Relaxed point defects in CuGe2N3 (Cmc21)

Each is one defect in a periodic cell, named by the atoms that it adds and removes. Nearby atoms may have rearranged, and its site needn't be the most stable one. Unless it was free, the lattice is the bulk crystal's, which may come from another functional.

One interstitial N atom (Cu12Ge24N37, charge +2, atomic moments summing to 0.8 μB), loosely relaxed in r2SCAN:
73
Lattice="-9.8202 0 0 -4.9101 8.6835 0 0 0 -10.2858" pbc="T T T"
N -9.771 0.389 -9.501
N -7.784 3.712 -9.252
N -6.922 0.792 -9.237
N -2.876 0.777 -9.246
N -11.841 3.712 -9.244
N -12.849 6.649 -9.219
N -6.787 6.654 -9.21
N -9.815 1.555 -8.93
N -4.904 4.278 -8.919
N -9.823 7.18 -8.932
Ge -7.992 2.073 -8.451
Ge -1.823 2.066 -8.455
Ge -6.582 4.919 -8.477
Ge -3.228 4.924 -8.481
Ge -11.518 7.807 -8.479
Ge -8.137 7.806 -8.471
Cu -4.981 7.562 -8.424
Cu -4.911 2.71 -7.827
Cu -9.819 5.614 -7.836
N -6.939 5.06 -6.665
N -2.885 5.059 -6.664
N -11.842 7.941 -6.663
N -7.806 7.94 -6.654
N -7.833 2.134 -6.626
N -1.994 2.131 -6.633
N -4.912 7.362 -6.455
N -4.913 1.543 -6.355
N -9.823 4.441 -6.359
Ge -6.588 0.91 -5.896
Ge -3.236 0.911 -5.894
Ge -11.507 3.832 -5.902
Ge -8.137 3.833 -5.899
Ge -13.063 6.73 -5.92
Ge -6.578 6.73 -5.915
Cu -9.812 0.35 -5.497
Cu -4.907 3.127 -5.281
Cu -9.827 6.025 -5.28
N -6.907 0.787 -4.073
N -2.913 0.787 -4.074
N -11.826 3.675 -4.078
N -7.814 3.678 -4.077
N -12.802 6.621 -4.071
N -6.827 6.628 -4.061
N -9.821 1.313 -3.832
N -4.907 4.266 -3.784
N -9.822 7.162 -3.785
Ge -8.154 1.987 -3.37
Ge -1.669 1.987 -3.369
Ge -6.588 4.902 -3.347
Ge -3.228 4.903 -3.35
Ge -11.51 7.794 -3.339
Ge -8.139 7.793 -3.338
Cu -4.956 8.026 -3.228
Cu -4.907 2.675 -2.721
Cu -9.823 5.584 -2.707
N -7.987 2.039 -1.478
N -1.842 2.04 -1.48
N -6.921 5.02 -1.521
N -2.9 5.025 -1.522
N -11.829 7.919 -1.514
N -7.826 7.914 -1.508
N -4.918 7.321 -1.386
N -4.912 1.554 -1.211
N -9.824 4.449 -1.203
Cu -9.809 0.653 -1.1
Ge -6.601 0.906 -0.78
Ge -3.222 0.904 -0.782
Ge -11.502 3.808 -0.787
Ge -8.144 3.806 -0.79
Ge -13.073 6.713 -0.809
Ge -6.575 6.712 -0.81
Cu -4.903 3.134 -0.137
Cu -9.822 6.033 -0.133

N in place of one Ge atom (Cu12Ge23N37, charge +1), loosely relaxed in r2SCAN:
72
Lattice="-9.8202 0 0 -4.9101 8.6835 0 0 0 -10.2858" pbc="T T T"
N -2.742 0.697 -9.299
N -7.983 3.527 -9.282
N -2.163 3.637 -9.287
N -6.648 0.757 -9.202
N -12.754 6.539 -9.216
N -6.935 6.462 -9.245
N -9.643 1.928 -9.13
N -5.035 4.095 -8.915
N -9.767 7.05 -8.879
N -8.932 2.922 -8.579
Ge -1.699 2.028 -8.508
Ge -6.686 4.806 -8.452
Ge -3.36 4.851 -8.5
Ge -8.086 7.739 -8.505
Ge -11.459 7.757 -8.497
Cu -5.413 2.1 -8.391
Cu -9.436 0.096 -8.062
Cu -9.797 5.571 -7.718
N -1.983 2.102 -6.681
N -3.023 4.995 -6.67
N -11.769 7.868 -6.657
N -7.813 7.922 -6.685
N -6.952 4.963 -6.634
N -4.966 1.595 -6.469
N -4.898 7.501 -6.481
N -8.067 1.93 -6.394
N -9.868 4.438 -6.252
Ge -3.288 0.917 -5.975
Ge -13.083 6.731 -5.966
Ge -6.543 6.732 -5.978
Ge -6.616 0.894 -5.916
Ge -8.192 3.685 -5.879
Ge -11.576 3.809 -5.934
Cu -9.562 0.766 -5.788
Cu -4.949 3.195 -5.437
Cu -9.833 6.002 -5.214
N -2.935 0.774 -4.143
N -11.861 3.635 -4.111
N -12.748 6.557 -4.131
N -6.847 6.568 -4.132
N -6.796 0.747 -4.047
N -7.872 3.66 -4.022
N -9.804 1.244 -3.858
N -4.927 4.215 -3.831
N -9.789 7.125 -3.731
Ge -8.109 1.909 -3.387
Ge -1.662 1.954 -3.412
Ge -6.605 4.871 -3.376
Ge -3.248 4.878 -3.383
Ge -8.087 7.773 -3.385
Ge -11.502 7.741 -3.342
Cu -4.904 2.584 -2.822
Cu -9.797 5.562 -2.657
Cu -4.929 8.387 -2.75
N -1.945 2.091 -1.566
N -7.758 7.882 -1.555
N -7.881 1.958 -1.514
N -6.883 4.968 -1.52
N -2.961 5.002 -1.545
N -11.801 7.844 -1.517
N -4.864 1.504 -1.279
N -9.839 4.385 -1.195
N -4.891 7.433 -1.109
Ge -8.145 3.689 -0.897
Ge -3.159 0.869 -0.828
Ge -11.563 3.782 -0.81
Ge -13.049 6.682 -0.761
Ge -6.555 6.671 -0.763
Ge -6.526 0.81 -0.736
Cu -9.515 0.665 -0.387
Cu -4.941 3.127 -0.261
Cu -9.785 5.92 -0.081

N in place of one Ge atom (Cu12Ge23N37, charge -5), loosely relaxed in r2SCAN:
72
Lattice="-9.8202 0 0 -4.9101 8.6835 0 0 0 -10.2858" pbc="T T T"
Cu -9.316 0.408 -10.08
N -8.024 3.973 -9.352
N -12.676 6.425 -9.273
N -3.164 0.809 -9.235
N -11.803 3.623 -9.234
N -6.823 6.704 -9.198
N -6.446 0.688 -9.08
N -4.998 4.254 -9.007
N -9.759 6.896 -8.894
Ge -1.412 1.752 -8.644
Ge -6.678 4.905 -8.575
N -8.634 1.274 -8.532
Ge -3.313 4.769 -8.531
Ge -11.399 7.555 -8.507
Ge -8.208 7.751 -8.527
Cu -4.714 1.811 -8.383
Cu -9.757 4.127 -8.419
N -7.292 1.431 -8.232
Cu -14.421 8.542 -7.68
N -1.944 2.059 -6.674
N -3.047 4.93 -6.686
N -6.987 5.066 -6.715
N -11.721 7.731 -6.652
N -7.917 7.934 -6.676
N -9.959 4.604 -6.466
N -5.004 1.635 -6.429
N -4.929 7.267 -6.381
Ge -6.783 0.973 -6.196
Ge -3.331 0.962 -5.964
Ge -11.545 3.8 -5.982
Ge -6.611 6.759 -5.975
Ge -8.302 3.999 -5.893
Ge -13.099 6.643 -5.944
Cu -10.048 1.304 -5.806
N -8.176 2.169 -5.76
Cu -10.002 6.455 -5.729
Cu -5.013 3.157 -5.323
N -6.874 0.708 -4.214
N -3.006 0.818 -4.121
N -11.884 3.666 -4.134
N -12.734 6.534 -4.12
N -6.859 6.718 -4.13
N -8.086 4.058 -3.987
N -9.817 7.106 -3.853
N -4.992 4.303 -3.822
N -9.883 1.356 -3.741
Ge -8.125 2.076 -3.725
Ge -1.743 1.99 -3.362
Ge -3.272 4.88 -3.377
Ge -6.644 5.046 -3.362
Ge -11.489 7.787 -3.401
Ge -8.18 7.814 -3.386
Cu -9.703 5.327 -3.059
Cu -5.101 2.708 -2.75
Cu -14.711 8.669 -2.483
N -7.683 2.281 -1.797
N -2.179 2.173 -1.558
N -11.834 7.9 -1.561
N -7.808 7.98 -1.56
N -2.981 5.027 -1.55
N -6.9 5.165 -1.542
N -9.882 4.384 -1.365
N -5.056 1.513 -1.286
N -4.879 7.517 -1.017
Ge -8.138 3.838 -0.864
Ge -6.809 0.937 -0.765
Ge -3.372 0.929 -0.799
Ge -11.549 3.808 -0.796
Ge -13.041 6.705 -0.781
Ge -6.579 6.809 -0.74
Cu -5.048 3.095 -0.178
Cu -9.821 5.845 -0.132

N in place of one Ge atom (Cu12Ge23N37, charge -7), loosely relaxed in r2SCAN:
72
Lattice="-9.8202 0 0 -4.9101 8.6835 0 0 0 -10.2858" pbc="T T T"
N -9.548 1.875 -10.234
N -8.513 0.943 -9.702
N -2.81 0.766 -9.248
N -11.7 3.693 -9.158
N -12.673 6.554 -9.177
N -6.73 6.676 -9.211
N -5.907 0.564 -9.113
N -7.977 3.891 -9.137
N -4.911 4.189 -8.855
N -9.634 6.717 -8.661
Ge -1.085 1.759 -8.595
Ge -3.213 4.83 -8.46
Ge -6.62 4.912 -8.539
Ge -8.108 7.776 -8.514
Ge -11.234 7.645 -8.423
Cu -9.776 4.48 -8.291
Cu -5.227 2.182 -8.192
Cu -9.244 0.047 -8.067
N -6.892 5.089 -6.674
N -7.807 7.989 -6.662
N -2.938 5.045 -6.616
N -11.735 7.864 -6.597
N -8.029 2.038 -6.481
N -1.92 2.141 -6.505
N -4.861 7.527 -6.397
N -4.952 1.629 -6.264
N -9.84 4.508 -6.28
Ge -8.134 3.786 -5.977
Ge -6.526 6.806 -5.968
Ge -6.669 0.949 -5.944
Cu -9.791 1.047 -5.907
Ge -3.227 1.003 -5.927
Ge -11.514 3.827 -5.859
Ge -13.072 6.758 -5.907
Cu -9.85 6.079 -5.24
Cu -4.969 3.128 -5.127
N -6.974 0.76 -4.09
N -2.922 0.809 -4.085
N -7.834 3.75 -4.121
N -6.871 6.674 -4.11
N -11.889 3.732 -4.023
N -12.771 6.613 -4.049
N -9.851 1.396 -3.817
N -4.988 4.352 -3.699
N -9.846 7.211 -3.727
Ge -8.14 2.05 -3.358
Ge -1.715 2.029 -3.32
Ge -3.283 4.936 -3.271
Ge -6.713 4.972 -3.27
Ge -8.14 7.846 -3.334
Ge -11.551 7.847 -3.248
Cu -4.988 8.26 -3.08
Cu -5.126 2.789 -2.574
Cu -9.799 5.648 -2.627
N -7.492 2.315 -1.666
N -2.25 2.228 -1.568
N -7.195 5.116 -1.525
N -2.935 5.083 -1.463
N -7.847 7.98 -1.517
N -4.958 7.139 -1.413
N -11.915 7.975 -1.448
N -9.932 4.382 -1.276
N -5.029 1.525 -1.204
Cu -9.889 0.258 -0.806
Ge -6.658 6.696 -0.79
Ge -3.345 0.943 -0.715
Ge -11.598 3.807 -0.732
Ge -13.094 6.753 -0.703
Ge -8.481 3.423 -0.539
Ge -6.806 0.928 -0.419
Cu -4.976 3.113 -0.111
Cu -9.748 5.883 -0.057

N in place of one Ge atom (Cu12Ge23N37, charge -4, atomic moments summing to 0.7 μB), loosely relaxed in r2SCAN:
72
Lattice="-9.8202 0 0 -4.9101 8.6835 0 0 0 -10.2858" pbc="T T T"
Cu -9.379 0.345 -10.173
N -8.003 3.915 -9.305
N -12.686 6.481 -9.256
N -6.421 0.674 -9.182
N -3.189 0.813 -9.229
N -11.806 3.654 -9.226
N -6.815 6.699 -9.193
N -4.991 4.25 -8.991
N -9.733 6.872 -8.879
N -8.609 1.179 -8.662
Ge -1.511 1.796 -8.618
Ge -6.673 4.904 -8.555
Ge -3.317 4.808 -8.522
Ge -11.355 7.556 -8.502
Ge -8.191 7.751 -8.512
Cu -4.752 1.836 -8.39
Cu -9.764 4.175 -8.416
N -7.353 1.279 -8.308
Cu -14.545 8.653 -7.667
N -1.99 2.091 -6.661
N -3.042 4.968 -6.681
N -6.977 5.068 -6.696
N -11.716 7.765 -6.652
N -7.917 7.945 -6.664
N -9.948 4.591 -6.453
N -5.021 1.645 -6.437
N -4.94 7.312 -6.41
Ge -6.757 0.957 -6.112
Ge -11.554 3.827 -5.965
Ge -13.113 6.681 -5.953
Ge -6.608 6.767 -5.961
Ge -3.349 0.971 -5.945
Ge -8.289 3.982 -5.884
Cu -10.082 1.365 -5.777
N -8.171 2.144 -5.787
Cu -9.987 6.436 -5.715
Cu -5.011 3.2 -5.36
N -6.86 0.714 -4.174
N -3.016 0.826 -4.105
N -11.875 3.683 -4.118
N -12.746 6.554 -4.127
N -6.861 6.707 -4.117
N -8.072 4.02 -3.976
N -4.983 4.321 -3.836
N -9.812 7.096 -3.849
N -9.884 1.352 -3.74
Ge -8.131 2.064 -3.693
Ge -1.741 1.999 -3.357
Ge -3.269 4.898 -3.376
Ge -6.643 5.031 -3.351
Ge -11.484 7.769 -3.399
Ge -8.179 7.812 -3.38
Cu -9.703 5.322 -3.042
Cu -5.034 2.722 -2.783
Cu -4.911 8.617 -2.532
N -7.733 2.223 -1.734
N -11.819 7.891 -1.563
N -7.811 7.966 -1.551
N -2.144 2.167 -1.543
N -2.968 5.032 -1.546
N -6.903 5.13 -1.527
N -5.007 1.542 -1.315
N -9.864 4.378 -1.347
N -4.891 7.47 -1.06
Ge -6.716 0.925 -0.827
Ge -3.342 0.926 -0.801
Ge -11.539 3.814 -0.793
Ge -8.133 3.812 -0.825
Ge -13.036 6.707 -0.779
Ge -6.59 6.78 -0.739
Cu -5.029 3.129 -0.198
Cu -9.804 5.86 -0.147

N in place of one Ge atom (Cu12Ge23N37, charge -6, atomic moments summing to 0.8 μB), loosely relaxed in r2SCAN:
72
Lattice="-9.8202 0 0 -4.9101 8.6835 0 0 0 -10.2858" pbc="T T T"
N -9.501 1.951 -10.177
N -8.628 0.932 -9.75
N -2.855 0.765 -9.226
N -12.681 6.566 -9.189
N -6.729 6.677 -9.196
N -6.024 0.63 -9.108
N -11.706 3.691 -9.145
N -7.945 3.894 -9.132
N -4.897 4.197 -8.874
N -9.66 6.764 -8.688
Ge -1.185 1.775 -8.506
Ge -3.211 4.842 -8.457
Ge -6.595 4.913 -8.517
Ge -8.11 7.765 -8.496
Ge -11.263 7.677 -8.436
Cu -9.752 4.495 -8.295
Cu -5.207 2.188 -8.191
Cu -14.282 8.668 -8.102
N -6.879 5.08 -6.656
N -2.94 5.049 -6.615
N -11.737 7.869 -6.607
N -7.81 7.98 -6.649
N -8.044 2.033 -6.485
N -1.936 2.143 -6.518
N -4.869 7.522 -6.394
N -4.955 1.623 -6.275
N -9.839 4.512 -6.285
Ge -6.676 0.95 -5.954
Ge -8.138 3.78 -5.977
Ge -6.527 6.797 -5.952
Cu -9.777 1.034 -5.903
Ge -3.24 0.992 -5.919
Ge -11.512 3.836 -5.864
Ge -13.071 6.764 -5.912
Cu -4.966 3.134 -5.152
Cu -9.847 6.078 -5.236
N -6.965 0.759 -4.097
N -2.919 0.803 -4.081
N -7.84 3.741 -4.115
N -12.773 6.61 -4.052
N -6.867 6.662 -4.094
N -11.88 3.72 -4.028
N -9.844 1.373 -3.8
N -4.98 4.34 -3.705
N -9.842 7.209 -3.718
Ge -8.131 2.04 -3.365
Ge -1.71 2.021 -3.325
Ge -3.275 4.926 -3.283
Ge -6.704 4.955 -3.277
Ge -11.55 7.844 -3.266
Ge -8.133 7.839 -3.326
Cu -4.976 8.246 -3.064
Cu -5.092 2.765 -2.6
Cu -9.807 5.647 -2.629
N -7.477 2.3 -1.667
N -2.16 2.173 -1.536
N -7.163 5.081 -1.513
N -2.928 5.057 -1.468
N -11.935 7.97 -1.466
N -7.8 7.977 -1.512
N -4.96 7.191 -1.365
N -9.912 4.389 -1.271
N -5 1.509 -1.224
Cu -9.959 0.361 -0.819
Ge -6.652 6.67 -0.77
Ge -3.329 0.931 -0.71
Ge -11.568 3.79 -0.72
Ge -13.091 6.723 -0.718
Ge -8.394 3.507 -0.57
Ge -6.768 0.918 -0.489
Cu -4.953 3.103 -0.122
Cu -9.765 5.898 -0.063

Cu in place of one N atom (Cu13Ge24N35, charge -3, atomic moments summing to 0.7 μB), loosely relaxed in r2SCAN:
72
Lattice="-9.8202 0 0 -4.9101 8.6835 0 0 0 -10.2858" pbc="T T T"
N -7.003 0.73 -9.356
N -7.782 3.62 -9.351
N -11.888 3.677 -9.261
N -2.931 0.773 -9.25
N -12.704 6.529 -9.239
N -6.935 6.549 -9.23
N -9.893 1.428 -9.143
N -9.805 7.193 -9.061
N -4.962 4.265 -8.969
Ge -8.179 1.985 -8.466
Ge -1.701 2.008 -8.545
Ge -6.673 4.846 -8.502
Ge -3.281 4.876 -8.491
Ge -11.495 7.8 -8.542
Ge -8.136 7.784 -8.515
Cu -9.854 5.578 -7.978
Cu -4.973 2.642 -7.922
Cu -9.713 0.012 -7.761
N -1.968 2.188 -6.709
N -6.963 5.022 -6.672
N -11.534 7.694 -6.654
N -7.844 7.881 -6.654
N -3.048 4.972 -6.649
N -4.823 1.498 -6.438
N -4.846 7.372 -6.388
Cu -8.387 1.798 -6.287
N -9.962 4.826 -6.26
Ge -3.152 0.937 -5.952
Ge -6.529 6.679 -5.96
Ge -6.497 0.835 -5.872
Ge -11.494 3.886 -5.948
Ge -8.355 3.924 -5.879
Ge -12.975 6.694 -5.948
Cu -9.766 6.834 -5.783
Cu -4.973 3.188 -5.443
Cu -9.754 0.195 -5.198
N -2.922 0.781 -4.107
N -11.82 3.658 -4.113
N -12.672 6.532 -4.11
N -6.758 6.642 -4.098
N -6.523 0.741 -3.925
N -8.03 3.973 -3.942
N -4.927 4.181 -3.8
N -9.71 6.997 -3.794
N -9.831 1.318 -3.685
Ge -8.059 2.033 -3.648
Ge -3.254 4.848 -3.374
Ge -8.093 7.751 -3.373
Ge -1.693 1.989 -3.341
Ge -6.561 4.934 -3.347
Ge -11.36 7.667 -3.316
Cu -5.127 2.193 -3.198
Cu -9.612 5.189 -3.046
Cu -4.876 8.479 -2.612
N -7.764 2.119 -1.713
N -2.08 2.145 -1.539
N -6.863 5.016 -1.511
N -2.927 4.978 -1.544
N -11.778 7.82 -1.517
N -7.778 7.92 -1.54
N -4.929 1.544 -1.272
N -9.821 4.396 -1.254
N -4.891 7.246 -1.201
Ge -6.627 0.887 -0.876
Ge -8.113 3.735 -0.88
Ge -3.268 0.905 -0.796
Ge -11.504 3.792 -0.794
Ge -13.017 6.644 -0.778
Ge -6.601 6.677 -0.76
Cu -9.853 0.146 -0.155
Cu -4.952 3.111 -0.188
Cu -9.808 5.985 -0.221

Ge in place of one N atom (Cu12Ge25N35, charge +3), loosely relaxed in r2SCAN:
72
Lattice="-9.8202 0 0 -4.9101 8.6835 0 0 0 -10.2858" pbc="T T T"
N -11.796 3.703 -9.257
N -7.811 3.695 -9.276
N -6.686 0.886 -9.225
N -3.092 0.868 -9.242
N -12.856 6.648 -9.226
N -6.783 6.639 -9.232
N -9.813 7.136 -8.995
N -4.901 4.149 -8.943
Ge -8.077 2.011 -8.518
Ge -1.74 2.011 -8.502
Cu -4.968 2.073 -8.463
Ge -6.558 4.86 -8.5
Ge -3.253 4.863 -8.494
Cu -4.901 7.21 -8.469
Ge -11.476 7.803 -8.51
Ge -8.148 7.8 -8.516
Cu -9.826 5.564 -7.919
Cu -9.814 0.798 -7.569
N -7.798 2.18 -6.67
N -2.04 2.188 -6.665
N -6.88 5.069 -6.684
N -2.948 5.073 -6.673
N -11.821 7.99 -6.706
N -7.824 7.99 -6.706
N -4.916 1.644 -6.497
N -4.913 7.5 -6.488
N -9.824 4.486 -6.384
Ge -13.039 6.78 -5.966
Ge -6.604 6.779 -5.972
Ge -6.545 0.977 -5.943
Ge -3.28 0.976 -5.947
Ge -11.512 3.873 -5.939
Ge -8.135 3.867 -5.947
Cu -4.904 3.263 -5.477
Cu -9.814 6.083 -5.329
Cu -9.822 0.259 -5.246
N -6.883 0.83 -4.115
N -2.93 0.83 -4.122
N -11.795 3.737 -4.103
N -7.842 3.735 -4.113
N -12.798 6.656 -4.11
N -6.841 6.656 -4.116
N -4.91 4.306 -3.891
N -9.818 7.183 -3.803
N -9.817 1.36 -3.742
Ge -8.109 2.046 -3.405
Ge -1.708 2.046 -3.405
Ge -6.582 4.938 -3.41
Ge -3.243 4.934 -3.401
Ge -11.504 7.824 -3.384
Ge -8.133 7.825 -3.387
Cu -4.923 2.648 -2.928
Cu -4.909 8.317 -2.864
Cu -9.822 5.57 -2.776
N -6.886 5.034 -1.563
N -11.868 7.967 -1.553
N -7.769 7.97 -1.556
N -7.873 2.107 -1.526
N -1.93 2.107 -1.522
N -2.964 5.016 -1.542
N -4.905 1.607 -1.359
N -9.823 4.431 -1.268
N -4.908 7.345 -1.24
Ge -9.829 0.794 -0.77
Ge -6.535 0.94 -0.829
Ge -3.273 0.939 -0.829
Ge -11.516 3.846 -0.806
Ge -8.124 3.847 -0.812
Ge -13.036 6.703 -0.816
Ge -6.607 6.705 -0.818
Cu -4.892 3.279 -0.353
Cu -9.819 6.029 -0.217
